Relaxed structures from a DFT study of interstitial F at the (101) twin boundary in C54 TiSi2

They can include metastable forms and reference structures, such as a clean host or a free molecule. Learned potentials proposed many of the starting structures, and made any amorphous part.

A periodic cell (FSi112Ti56), relaxed in r2SCAN with the first 20 atoms held:
169
Lattice="8.228 4.885 0 -8.228 4.885 0 0 0 28.9399" pbc="T T T"
Si 2.457 2.661 0
Ti -3.067 2.868 0
Si -0.41 2.869 0
Si -6.571 5.103 0
Si 1.657 5.103 0
Si -3.704 5.312 0
Ti -1.047 5.31 0
Si 4.524 5.312 0
Ti 7.181 5.31 0
Si 2.457 7.546 0
Ti -3.067 7.753 0
Si -0.41 7.754 0
Ti 1.037 1.695 1.979
Ti -5.151 4.137 1.979
Ti 3.077 4.137 1.979
Ti 1.037 6.58 1.979
Ti 1.037 1.695 26.961
Ti -5.151 4.137 26.961
Ti 3.077 4.137 26.961
Ti 1.037 6.58 26.961
Si 0.292 4.135 2.032
Si -4.405 6.577 2.032
Si 3.822 6.577 2.032
Si 0.292 9.02 2.032
Si -1.762 1.705 2.061
Si -2.352 4.147 2.061
Si 5.875 4.148 2.06
Si -1.761 6.59 2.06
Si -0.308 0.541 4.115
Si -3.806 2.983 4.114
Ti -1.026 2.981 4.114
Si 1.764 2.956 4.084
Si 4.422 2.984 4.115
Si -5.878 5.398 4.084
Ti -3.088 5.424 4.114
Si -0.308 5.426 4.114
Si 2.351 5.398 4.084
Ti 5.141 5.423 4.114
Si 1.763 7.84 4.084
Ti -1.026 7.866 4.113
Si -2.359 1.818 6.178
Si 0.315 1.806 6.172
Si -4.43 4.247 6.172
Ti 1.024 4.247 6.153
Si 3.801 4.249 6.176
Si -1.754 4.262 6.179
Si 6.472 4.26 6.177
Ti -5.138 6.688 6.153
Si -2.358 6.705 6.179
Si 0.313 6.69 6.175
Ti 3.089 6.69 6.156
Ti 1.025 9.131 6.156
Ti -1.021 0.637 8.246
Ti -3.094 3.09 8.248
Si -0.317 3.086 8.231
Si 2.355 3.08 8.23
Si -6.472 5.516 8.234
Si -3.801 5.53 8.231
Si 1.753 5.525 8.231
Si 4.425 5.53 8.243
Si -0.31 7.968 8.243
Si 2.365 7.96 8.238
Ti 5.143 3.087 8.257
Ti -1.027 5.534 8.253
Si -1.777 1.919 10.279
Ti 1.03 1.911 10.3
Ti -5.148 4.358 10.317
Si -2.378 4.388 10.318
Si 0.319 4.36 10.289
Ti 3.087 4.364 10.3
Si 5.881 4.372 10.324
Si -4.431 6.787 10.281
Si -1.745 6.823 10.34
Ti 1.035 6.8 10.319
Si 3.809 6.809 10.321
Si 0.31 9.23 10.305
Ti -1.032 3.143 12.307
Si 1.77 3.212 12.345
Si 4.375 3.197 12.296
Si -0.271 0.744 12.354
Si -3.793 3.218 12.418
Si -5.879 5.641 12.385
Si -0.279 5.625 12.383
Ti 5.178 5.636 12.433
Ti -3.07 5.661 12.429
Si 2.361 5.654 12.366
Si 1.764 8.078 12.396
Ti -1.05 8.087 12.485
Si 0.342 2.059 14.47
Ti 3.019 2.062 14.47
Si -2.465 2.211 14.469
Si -1.212 4.154 14.47
Ti -7.213 4.477 14.47
Si -4.653 4.493 14.47
Ti 1.17 4.456 14.47
Si 3.725 4.518 14.47
Si 6.717 4.844 14.469
F -2.286 5.457 14.47
Si 0.403 6.883 14.47
Ti 3.079 6.914 14.469
Si -2.761 7.672 14.47
Si -3.792 3.217 16.521
Ti 5.179 5.636 16.506
Ti -3.07 5.66 16.511
Ti -1.05 8.087 16.454
Si 1.763 8.078 16.543
Si -0.272 0.744 16.585
Ti -1.031 3.143 16.633
Si 1.769 3.212 16.595
Si 4.375 3.197 16.643
Si -5.878 5.642 16.555
Si -0.279 5.625 16.557
Si 2.362 5.654 16.573
Ti 1.03 1.911 18.639
Ti -5.148 4.358 18.622
Si -2.378 4.387 18.621
Ti 3.087 4.365 18.64
Si 5.881 4.371 18.615
Si -1.745 6.822 18.598
Ti 1.036 6.8 18.62
Si 3.809 6.809 18.618
Si 0.311 9.231 18.635
Si -1.777 1.919 18.66
Si 0.319 4.361 18.651
Si -4.431 6.787 18.658
Ti -1.021 0.636 20.693
Ti -3.094 3.089 20.691
Si -0.317 3.086 20.708
Si 2.356 3.08 20.71
Ti 5.143 3.087 20.683
Si -6.472 5.517 20.706
Si -3.8 5.53 20.708
Ti -1.027 5.533 20.686
Si 1.753 5.525 20.708
Si 4.425 5.529 20.697
Si -0.311 7.968 20.697
Si 2.365 7.961 20.701
Si -2.36 1.818 22.761
Si 0.316 1.806 22.767
Si -4.43 4.247 22.767
Ti 1.024 4.247 22.787
Si 3.801 4.249 22.764
Si -1.753 4.262 22.761
Si 6.473 4.26 22.762
Ti -5.138 6.689 22.786
Si -2.359 6.705 22.761
Si 0.313 6.691 22.765
Ti 3.089 6.69 22.784
Ti 1.025 9.131 22.783
Si -0.309 0.541 24.825
Si -3.806 2.983 24.826
Ti -1.027 2.981 24.826
Si 4.423 2.983 24.825
Ti -3.088 5.423 24.825
Si -0.308 5.426 24.825
Ti 5.141 5.423 24.826
Ti -1.026 7.866 24.826
Si 1.764 2.956 24.856
Si -5.877 5.399 24.856
Si 2.351 5.399 24.856
Si 1.763 7.841 24.856
Si -1.76 1.705 26.879
Si -2.354 4.147 26.879
Si 0.292 4.135 26.909
Si 5.874 4.147 26.879
Si -4.406 6.577 26.908
Si -1.76 6.59 26.879
Si 3.822 6.577 26.908
Si 0.292 9.02 26.908

A periodic cell (FSi112Ti56), relaxed in r2SCAN with the first 20 atoms held:
169
Lattice="8.228 4.885 0 -8.228 4.885 0 0 0 28.9399" pbc="T T T"
Si 2.457 2.661 0
Ti -3.067 2.868 0
Si -0.41 2.869 0
Si -6.571 5.103 0
Si 1.657 5.103 0
Si -3.704 5.312 0
Ti -1.047 5.31 0
Si 4.524 5.312 0
Ti 7.181 5.31 0
Si 2.457 7.546 0
Ti -3.067 7.753 0
Si -0.41 7.754 0
Ti 1.037 1.695 1.979
Ti -5.151 4.137 1.979
Ti 3.077 4.137 1.979
Ti 1.037 6.58 1.979
Ti 1.037 1.695 26.961
Ti -5.151 4.137 26.961
Ti 3.077 4.137 26.961
Ti 1.037 6.58 26.961
Si 0.29 4.134 2.032
Si -4.405 6.577 2.032
Si 3.821 6.576 2.032
Si 0.289 9.019 2.033
Si -1.763 1.707 2.063
Si -2.353 4.149 2.063
Si 5.874 4.15 2.063
Si -1.764 6.592 2.063
Si -0.309 0.543 4.115
Si -3.807 2.979 4.111
Ti -1.035 2.983 4.124
Si 1.759 2.961 4.087
Si 4.412 2.983 4.117
Si -5.883 5.404 4.082
Ti -3.09 5.422 4.12
Si -0.312 5.429 4.109
Si 2.347 5.405 4.086
Ti 5.14 5.423 4.124
Si 1.755 7.844 4.087
Ti -1.035 7.871 4.122
Si -2.372 1.828 6.199
Si 0.282 1.807 6.175
Si -4.45 4.244 6.153
Si -1.768 4.265 6.191
Ti 0.999 4.26 6.153
Si 3.802 4.256 6.175
Si 6.471 4.272 6.194
Ti -5.156 6.691 6.156
Si -2.359 6.715 6.176
Si 0.295 6.699 6.176
Ti 3.08 6.697 6.167
Ti 1.02 9.136 6.163
Si 2.228 3.203 8.124
Si -3.742 5.497 8.133
Si -6.511 5.532 8.24
Si 1.737 5.574 8.232
Si 2.372 7.984 8.239
Ti -1.032 0.641 8.291
Ti -3.078 3.085 8.302
Si -0.339 3.083 8.264
Ti 5.146 3.089 8.264
Ti -1.04 5.537 8.29
Si 4.425 5.535 8.261
Si -0.288 7.977 8.252
Si -4.786 6.864 9.771
Ti 0.984 1.891 10.348
Ti -5.213 4.312 10.337
Si 0.354 4.365 10.35
Ti 3.08 4.36 10.322
Si -1.563 6.861 10.346
Si -1.762 1.873 10.391
Si -2.136 4.281 10.371
Si 5.814 4.327 10.397
Ti 1.097 6.798 10.354
Si 3.831 6.792 10.35
Si 0.272 9.2 10.354
F -4.004 5.933 11.018
Si -3.81 3.202 12.447
Si 1.867 3.159 12.386
Si 2.416 5.613 12.435
Si -0.343 0.73 12.467
Ti -1.014 3.192 12.49
Si -6.124 5.582 12.489
Si -0.197 5.626 12.465
Ti 5.187 5.668 12.516
Ti -1.051 8.04 12.491
Si 1.8 8.028 12.455
Si 4.451 3.27 12.567
Ti -2.899 5.649 12.674
Si 0.416 2.021 14.493
Ti 3.097 2.015 14.479
Si -2.429 2.237 14.508
Ti -7.179 4.446 14.516
Si -4.506 4.466 14.482
Ti 1.1 4.451 14.483
Si 3.741 4.476 14.531
Si 6.607 4.665 14.506
Si 0.437 6.891 14.512
Ti 3.098 6.912 14.502
Si -1.558 4.622 14.552
Si -2.39 7.138 14.57
Si -0.265 0.751 16.541
Si -3.802 3.194 16.538
Ti -1.009 3.176 16.518
Ti -3.056 5.627 16.48
Si -0.267 5.626 16.549
Ti 5.178 5.635 16.482
Ti -1.002 8.079 16.504
Si 1.781 3.179 16.56
Si 4.426 3.192 16.562
Si -5.846 5.621 16.558
Si 2.37 5.627 16.568
Si 1.791 8.066 16.577
Si -1.745 1.925 18.606
Ti 1.05 1.905 18.625
Ti -5.122 4.349 18.628
Si 0.329 4.343 18.631
Ti 3.105 4.348 18.625
Si -2.335 4.37 18.597
Si 5.899 4.371 18.597
Si -4.403 6.785 18.628
Si -1.744 6.811 18.598
Ti 1.047 6.788 18.628
Si 3.827 6.789 18.626
Si 0.326 9.231 18.63
Ti -1.009 0.639 20.674
Ti -3.075 3.083 20.671
Si -0.299 3.08 20.692
Si 2.375 3.069 20.697
Ti 5.154 3.083 20.669
Si -6.459 5.51 20.698
Si -3.786 5.524 20.693
Ti -1.01 5.525 20.672
Si 1.769 5.511 20.7
Si 4.442 5.524 20.693
Si -0.298 7.966 20.691
Si 2.374 7.953 20.698
Si -2.35 6.701 22.75
Si -2.35 1.816 22.75
Si 0.323 1.801 22.758
Si -4.417 4.243 22.757
Ti 1.035 4.242 22.778
Si 3.81 4.243 22.756
Si -1.744 4.258 22.75
Si 6.484 4.257 22.751
Ti -5.129 6.684 22.779
Si 0.323 6.686 22.759
Ti 3.099 6.683 22.779
Ti 1.035 9.127 22.777
Si -0.302 0.538 24.819
Si -3.8 2.981 24.821
Ti -1.022 2.978 24.82
Si 4.428 2.981 24.821
Ti -3.08 5.422 24.818
Si -0.302 5.423 24.82
Ti 5.147 5.422 24.819
Ti -1.022 7.862 24.82
Si 1.768 2.953 24.853
Si -5.871 5.396 24.853
Si 2.357 5.396 24.853
Si 1.768 7.838 24.853
Si -1.758 1.704 26.876
Si -2.353 4.147 26.876
Si 0.292 4.135 26.907
Si 5.875 4.146 26.876
Si -4.404 6.577 26.905
Si -1.758 6.589 26.877
Si 3.824 6.577 26.905
Si 0.292 9.02 26.906

A periodic cell (FSi112Ti56), relaxed in r2SCAN with the first 20 atoms held:
169
Lattice="8.228 4.885 0 -8.228 4.885 0 0 0 28.9399" pbc="T T T"
Si 2.457 2.661 0
Ti -3.067 2.868 0
Si -0.41 2.869 0
Si -6.571 5.103 0
Si 1.657 5.103 0
Si -3.704 5.312 0
Ti -1.047 5.31 0
Si 4.524 5.312 0
Ti 7.181 5.31 0
Si 2.457 7.546 0
Ti -3.067 7.753 0
Si -0.41 7.754 0
Ti 1.037 1.695 1.979
Ti -5.151 4.137 1.979
Ti 3.077 4.137 1.979
Ti 1.037 6.58 1.979
Ti 1.037 1.695 26.961
Ti -5.151 4.137 26.961
Ti 3.077 4.137 26.961
Ti 1.037 6.58 26.961
Si 0.292 4.134 2.031
Si -4.406 6.576 2.032
Si 3.823 6.576 2.032
Si 0.292 9.019 2.031
Si -1.761 1.703 2.062
Si -2.352 4.145 2.061
Si 5.876 4.146 2.062
Si -1.762 6.588 2.061
Si -0.307 0.536 4.113
Si -3.805 2.977 4.114
Ti -1.025 2.976 4.117
Si 1.766 2.951 4.085
Si 4.427 2.975 4.113
Si -5.876 5.394 4.084
Ti -3.085 5.416 4.119
Si -0.307 5.42 4.114
Si 2.351 5.394 4.083
Ti 5.142 5.417 4.119
Si 1.767 7.837 4.085
Ti -1.025 7.862 4.117
Si -2.354 1.817 6.182
Si 0.317 1.797 6.173
Si -4.42 4.234 6.175
Ti 1.028 4.237 6.158
Si 3.796 4.23 6.165
Si -1.755 4.255 6.186
Si 6.474 4.254 6.183
Ti -5.136 6.675 6.157
Si -2.353 6.697 6.182
Si 0.314 6.683 6.168
Ti 3.093 6.675 6.154
Ti 1.027 9.126 6.156
Si -0.288 3.076 8.234
Si 2.374 3.062 8.238
Si -6.478 5.517 8.24
Si -3.803 5.516 8.234
Si 1.759 5.504 8.231
Si 4.47 5.494 8.206
Si -0.304 7.973 8.241
Si 2.335 7.967 8.204
Ti -1.025 0.637 8.261
Ti -3.083 3.071 8.268
Ti 5.145 3.068 8.266
Ti -1.001 5.531 8.252
Si 3.618 6.705 10.111
Si -2.238 4.466 10.246
Si -1.678 1.886 10.332
Ti 1.044 1.9 10.335
Ti -5.144 4.333 10.302
Si 0.338 4.337 10.312
Ti 3.091 4.308 10.318
Si 5.855 4.372 10.341
Si -4.396 6.764 10.315
Si -1.745 6.849 10.33
Ti 1.009 6.79 10.306
Si 0.298 9.231 10.32
Si -3.479 3.035 11.728
Si -0.26 0.724 12.433
Si 4.415 3.14 12.438
Ti -0.989 3.18 12.435
Si 1.778 3.198 12.393
Si -5.854 5.627 12.413
Ti -3.067 5.561 12.413
Si -0.253 5.626 12.407
Si 2.424 5.659 12.375
Si 1.702 8.069 12.381
Ti 5.182 5.581 12.475
Ti -1.045 8.049 12.462
F -3.982 3.874 13.697
Si 0.384 2.039 14.486
Si -2.254 2.124 14.468
Ti 3.038 2.057 14.515
Ti -7.222 4.465 14.482
Ti 1.086 4.48 14.47
Si 3.728 4.472 14.466
Si 6.557 4.583 14.481
Si -1.533 4.663 14.486
Si 0.398 6.896 14.468
Ti 3.1 6.924 14.471
Si -2.491 6.999 14.468
Si -4.797 4.552 15.072
Si -0.333 0.755 16.537
Ti -1.034 3.211 16.514
Si 4.401 3.211 16.531
Si -0.267 5.647 16.543
Ti 5.155 5.644 16.463
Ti -3.062 5.653 16.55
Ti -1.047 8.072 16.488
Si 1.738 3.271 16.586
Si 2.388 5.685 16.556
Si 1.721 8.094 16.57
Si -3.725 3.177 16.658
Si -6.016 5.777 16.69
Si -1.766 1.949 18.612
Ti 0.999 1.944 18.648
Ti -5.151 4.373 18.634
Si -2.349 4.392 18.635
Si 0.297 4.382 18.642
Ti 3.078 4.383 18.626
Si 5.859 4.398 18.599
Si -4.419 6.821 18.643
Si -1.763 6.841 18.611
Ti 1.025 6.818 18.632
Si 0.286 9.253 18.642
Si 3.779 6.812 18.654
Ti -1.033 0.659 20.679
Ti -3.095 3.097 20.684
Si -0.32 3.102 20.707
Si 2.357 3.093 20.704
Ti 5.137 3.102 20.678
Si -6.478 5.533 20.705
Si -3.812 5.543 20.701
Ti -1.031 5.548 20.686
Si 1.746 5.533 20.704
Si 4.426 5.537 20.703
Si -0.316 7.988 20.701
Si 2.353 7.978 20.707
Si -2.362 1.829 22.758
Si 0.309 1.815 22.765
Si -4.431 4.257 22.764
Si -1.759 4.272 22.759
Ti 1.022 4.257 22.784
Si 3.797 4.257 22.764
Si 6.469 4.272 22.757
Ti -5.144 6.699 22.783
Si -2.364 6.716 22.757
Si 0.308 6.7 22.765
Ti 3.084 6.699 22.784
Ti 1.021 9.142 22.785
Si -0.309 0.547 24.825
Si -3.81 2.989 24.824
Ti -1.031 2.987 24.823
Si 4.418 2.988 24.825
Ti -3.088 5.429 24.824
Si -0.309 5.432 24.825
Ti 5.139 5.429 24.823
Ti -1.031 7.872 24.823
Si 1.76 2.962 24.855
Si -5.879 5.404 24.856
Si 2.349 5.405 24.857
Si 1.76 7.847 24.856
Si -1.761 1.707 26.878
Si 0.29 4.136 26.908
Si -2.354 4.15 26.878
Si 5.873 4.15 26.878
Si -4.405 6.579 26.908
Si -1.761 6.592 26.879
Si 3.823 6.579 26.908
Si 0.29 9.021 26.908

A periodic cell (FSi112Ti56), relaxed in r2SCAN with the first 20 atoms held:
169
Lattice="8.228 4.885 0 -8.228 4.885 0 0 0 28.9399" pbc="T T T"
Si 2.457 2.661 0
Ti -3.067 2.868 0
Si -0.41 2.869 0
Si -6.571 5.103 0
Si 1.657 5.103 0
Si -3.704 5.312 0
Ti -1.047 5.31 0
Si 4.524 5.312 0
Ti 7.181 5.31 0
Si 2.457 7.546 0
Ti -3.067 7.753 0
Si -0.41 7.754 0
Ti 1.037 1.695 1.979
Ti -5.151 4.137 1.979
Ti 3.077 4.137 1.979
Ti 1.037 6.58 1.979
Ti 1.037 1.695 26.961
Ti -5.151 4.137 26.961
Ti 3.077 4.137 26.961
Ti 1.037 6.58 26.961
Si 0.294 4.135 2.03
Si -4.404 6.577 2.031
Si 3.823 6.577 2.031
Si 0.294 9.02 2.03
Si -1.76 1.705 2.06
Si -2.349 4.147 2.059
Si 5.878 4.147 2.059
Si -1.76 6.591 2.06
Si -0.3 0.539 4.112
Si -3.797 2.983 4.11
Ti -1.017 2.98 4.111
Si 1.772 2.955 4.081
Si 4.43 2.984 4.112
Si -5.871 5.398 4.081
Ti -3.079 5.424 4.114
Si -0.3 5.425 4.113
Si 2.358 5.398 4.083
Ti 5.148 5.423 4.114
Si 1.772 7.84 4.082
Ti -1.018 7.866 4.112
Ti -5.123 6.687 6.149
Si -2.344 1.819 6.176
Si 0.331 1.803 6.167
Si -4.416 4.245 6.168
Ti 1.037 4.246 6.151
Si 3.814 4.246 6.173
Si -1.744 4.263 6.174
Si 6.487 4.263 6.178
Si -2.342 6.705 6.175
Si 0.33 6.691 6.171
Ti 3.106 6.688 6.151
Ti 1.039 9.13 6.152
Ti -1.005 0.648 8.25
Ti -3.069 3.085 8.25
Si -0.302 3.083 8.22
Si 2.373 3.075 8.224
Si -6.453 5.517 8.226
Si -3.777 5.525 8.222
Ti -1.007 5.53 8.248
Si 1.778 5.52 8.225
Si 4.445 5.53 8.237
Si -0.29 7.973 8.232
Si 2.384 7.961 8.233
Ti 5.157 3.088 8.251
Si -1.73 1.939 10.329
Ti 1.05 1.919 10.295
Ti -5.112 4.358 10.307
Si -2.331 4.373 10.316
Si 0.335 4.352 10.255
Ti 3.105 4.355 10.295
Si 5.905 4.38 10.311
Si -4.415 6.792 10.262
Si -1.734 6.809 10.318
Ti 1.068 6.808 10.301
Si 3.843 6.794 10.31
Si 0.351 9.245 10.28
Si 4.303 3.212 12.312
Si -0.086 5.588 12.308
Si -0.254 0.768 12.37
Si -3.795 3.183 12.409
Ti -1.024 3.2 12.44
Si 1.753 3.207 12.367
Si -5.849 5.637 12.374
Ti -3.069 5.607 12.397
Ti 5.198 5.617 12.434
Si 2.422 5.658 12.377
Ti -0.957 8.101 12.357
Si 1.809 8.088 12.382
F -1.889 6.781 13.627
Si 3.678 4.501 14.447
Si 0.369 2.03 14.466
Si -2.445 2.136 14.489
Ti 3.027 2.062 14.469
Ti -7.182 4.468 14.457
Si -4.444 4.52 14.474
Si -1.784 4.459 14.543
Ti 1.027 4.473 14.454
Si 6.678 4.692 14.473
Si 0.534 6.923 14.509
Ti 3.122 6.933 14.476
Si -2.826 7.608 14.866
Si -0.303 0.754 16.528
Si -3.815 3.192 16.542
Ti -1.047 3.163 16.541
Si -0.377 5.649 16.473
Si 2.327 5.645 16.541
Ti 5.136 5.618 16.518
Ti -3.12 5.661 16.532
Si 1.696 3.209 16.553
Si -5.88 5.639 16.555
Ti -1.044 8.103 16.557
Si 1.767 8.084 16.556
Si 4.26 3.217 16.817
Si -1.788 1.93 18.624
Ti 0.995 1.925 18.633
Ti -5.167 4.352 18.631
Si -2.384 4.38 18.613
Si 0.267 4.372 18.616
Si 5.857 4.385 18.644
Si -1.779 6.817 18.628
Ti 1.008 6.804 18.622
Si 3.791 6.798 18.631
Si 0.288 9.243 18.633
Ti 3.027 4.373 18.657
Si -4.485 6.775 18.724
Ti -1.042 0.65 20.69
Ti -3.11 3.086 20.687
Si -0.332 3.094 20.696
Si 2.324 3.083 20.725
Ti 5.119 3.086 20.705
Si -6.495 5.52 20.705
Si -3.805 5.52 20.732
Ti -1.045 5.535 20.688
Si 1.723 5.531 20.711
Si 4.4 5.531 20.707
Si -0.326 7.976 20.7
Si 2.342 7.963 20.706
Si -2.376 1.822 22.762
Si 0.297 1.809 22.766
Si -4.448 4.246 22.776
Si -1.769 4.262 22.762
Ti 1.007 4.25 22.79
Si 3.784 4.25 22.771
Si 6.459 4.264 22.764
Ti -5.152 6.689 22.789
Si -2.37 6.706 22.77
Si 0.298 6.695 22.767
Ti 3.072 6.691 22.787
Ti 1.01 9.135 22.787
Si -0.316 0.543 24.828
Si -3.813 2.982 24.828
Ti -1.035 2.983 24.826
Si 4.414 2.983 24.827
Ti -3.096 5.422 24.829
Si -0.316 5.428 24.829
Ti 5.133 5.423 24.828
Ti -1.034 7.868 24.828
Si 1.756 2.959 24.858
Si -5.886 5.401 24.86
Si 2.342 5.4 24.86
Si 1.755 7.843 24.857
Si -1.763 1.705 26.88
Si -2.355 4.148 26.88
Si 0.29 4.135 26.909
Si 5.872 4.148 26.88
Si -4.408 6.578 26.91
Si -1.763 6.59 26.881
Si 3.82 6.577 26.91
Si 0.29 9.021 26.908

A periodic cell (FSi112Ti56), relaxed in r2SCAN with the first 20 atoms held:
169
Lattice="8.228 4.885 0 -8.228 4.885 0 0 0 28.9399" pbc="T T T"
Si 2.457 2.661 0
Ti -3.067 2.868 0
Si -0.41 2.869 0
Si -6.571 5.103 0
Si 1.657 5.103 0
Si -3.704 5.312 0
Ti -1.047 5.31 0
Si 4.524 5.312 0
Ti 7.181 5.31 0
Si 2.457 7.546 0
Ti -3.067 7.753 0
Si -0.41 7.754 0
Ti 1.037 1.695 1.979
Ti -5.151 4.137 1.979
Ti 3.077 4.137 1.979
Ti 1.037 6.58 1.979
Ti 1.037 1.695 26.961
Ti -5.151 4.137 26.961
Ti 3.077 4.137 26.961
Ti 1.037 6.58 26.961
Si 0.289 4.135 2.035
Si -4.407 6.575 2.029
Si 3.823 6.577 2.033
Si 0.29 9.02 2.034
Si -1.76 1.706 2.064
Si -2.353 4.148 2.064
Si 5.878 4.147 2.061
Si -1.761 6.591 2.063
Si -0.301 0.54 4.121
Si -3.808 2.983 4.117
Ti -1.023 2.981 4.122
Si 1.762 2.958 4.09
Si 4.427 2.977 4.097
Si -5.873 5.4 4.092
Ti -3.084 5.422 4.124
Si -0.307 5.427 4.125
Si 2.345 5.402 4.082
Ti 5.144 5.422 4.119
Si 1.758 7.846 4.088
Ti -1.026 7.866 4.122
Si 3.792 4.236 6.129
Si -2.351 1.829 6.176
Si 0.316 1.805 6.184
Si -4.414 4.247 6.183
Ti 1.026 4.249 6.172
Si -1.757 4.263 6.194
Si 6.472 4.272 6.183
Ti -5.13 6.689 6.169
Si -2.358 6.704 6.187
Si 0.307 6.697 6.192
Ti 3.073 6.697 6.158
Ti 1.031 9.131 6.173
Si 4.333 5.549 8.114
Ti 5.124 3.099 8.236
Si -6.44 5.533 8.24
Si 1.737 5.528 8.246
Ti -1.027 0.663 8.269
Ti -3.079 3.069 8.279
Si -0.295 3.095 8.255
Si 2.365 3.08 8.251
Si -3.79 5.522 8.261
Ti -1.027 5.526 8.285
Si -0.318 7.975 8.279
Si 2.361 7.974 8.259
Si 5.49 4.875 10.139
Ti 1.075 1.922 10.339
Ti 3.047 4.349 10.349
Ti -5.078 4.359 10.341
Ti 1.083 6.777 10.347
Si 0.546 9.26 10.25
Si -1.573 1.986 10.4
Si -2.42 4.235 10.407
Si 0.301 4.347 10.352
Si -4.333 6.808 10.358
Si 3.771 6.802 10.365
Si -1.687 6.485 10.455
F -1.714 8.311 10.743
Si -0.29 0.751 12.414
Si 1.776 3.177 12.434
Si -5.864 5.625 12.411
Si 2.358 5.626 12.443
Si 1.759 8.076 12.412
Si -3.826 3.2 12.466
Ti -1.027 3.211 12.527
Si 4.373 3.217 12.521
Ti -3.066 5.631 12.492
Si -0.248 5.647 12.466
Ti 5.149 5.672 12.571
Ti -1.038 8.097 12.673
Si 0.404 2.016 14.481
Ti 3.06 2.025 14.495
Si -2.456 2.26 14.517
Ti -7.18 4.461 14.489
Si -4.512 4.475 14.501
Ti 1.044 4.461 14.5
Si 3.689 4.47 14.539
Si -1.66 4.682 14.509
Si 6.578 4.716 14.543
Si 0.424 6.901 14.517
Ti 3.074 6.919 14.498
Si -2.475 7.09 14.525
Si -0.287 0.755 16.54
Si -3.821 3.201 16.541
Ti -1.033 3.197 16.484
Si 4.414 3.196 16.546
Ti -3.077 5.636 16.499
Si -0.293 5.634 16.544
Ti 5.145 5.642 16.489
Ti -1.03 8.076 16.481
Si 1.758 3.184 16.564
Si -5.873 5.631 16.562
Si 2.351 5.631 16.567
Si 1.765 8.072 16.563
Si -1.764 1.934 18.592
Ti 1.028 1.909 18.623
Si 0.308 4.349 18.627
Ti -5.144 4.354 18.623
Si -2.349 4.377 18.598
Ti 3.086 4.353 18.625
Si 5.878 4.377 18.592
Si -4.423 6.792 18.628
Si -1.76 6.821 18.594
Ti 1.03 6.795 18.625
Si 3.81 6.792 18.626
Si 0.306 9.232 18.623
Ti -1.025 0.645 20.666
Ti -3.088 3.087 20.668
Si -0.312 3.085 20.69
Si 2.361 3.072 20.697
Ti 5.14 3.088 20.667
Si -6.474 5.514 20.696
Si -3.8 5.528 20.69
Ti -1.023 5.53 20.669
Si 1.754 5.513 20.696
Si 4.427 5.528 20.689
Si -0.31 7.971 20.69
Si 2.361 7.956 20.695
Si -2.36 1.819 22.748
Si -1.753 4.262 22.748
Si 6.475 4.262 22.747
Si -2.36 6.704 22.748
Si 0.314 1.803 22.756
Si -4.426 4.246 22.755
Ti 1.026 4.244 22.777
Si 3.802 4.246 22.756
Ti -5.139 6.687 22.777
Si 0.313 6.688 22.756
Ti 3.089 6.687 22.777
Ti 1.026 9.129 22.777
Si -0.307 0.54 24.819
Si -3.807 2.983 24.819
Ti -1.028 2.98 24.818
Si 4.421 2.983 24.819
Ti -3.086 5.423 24.817
Si -0.307 5.425 24.819
Ti 5.143 5.423 24.818
Ti -1.028 7.865 24.818
Si 1.762 2.955 24.852
Si -5.876 5.397 24.852
Si 2.352 5.397 24.852
Si 1.762 7.84 24.852
Si -1.759 1.705 26.876
Si -2.355 4.147 26.875
Si 0.291 4.135 26.905
Si 5.873 4.147 26.876
Si -4.405 6.577 26.905
Si -1.759 6.59 26.876
Si 3.823 6.577 26.905
Si 0.291 9.02 26.905
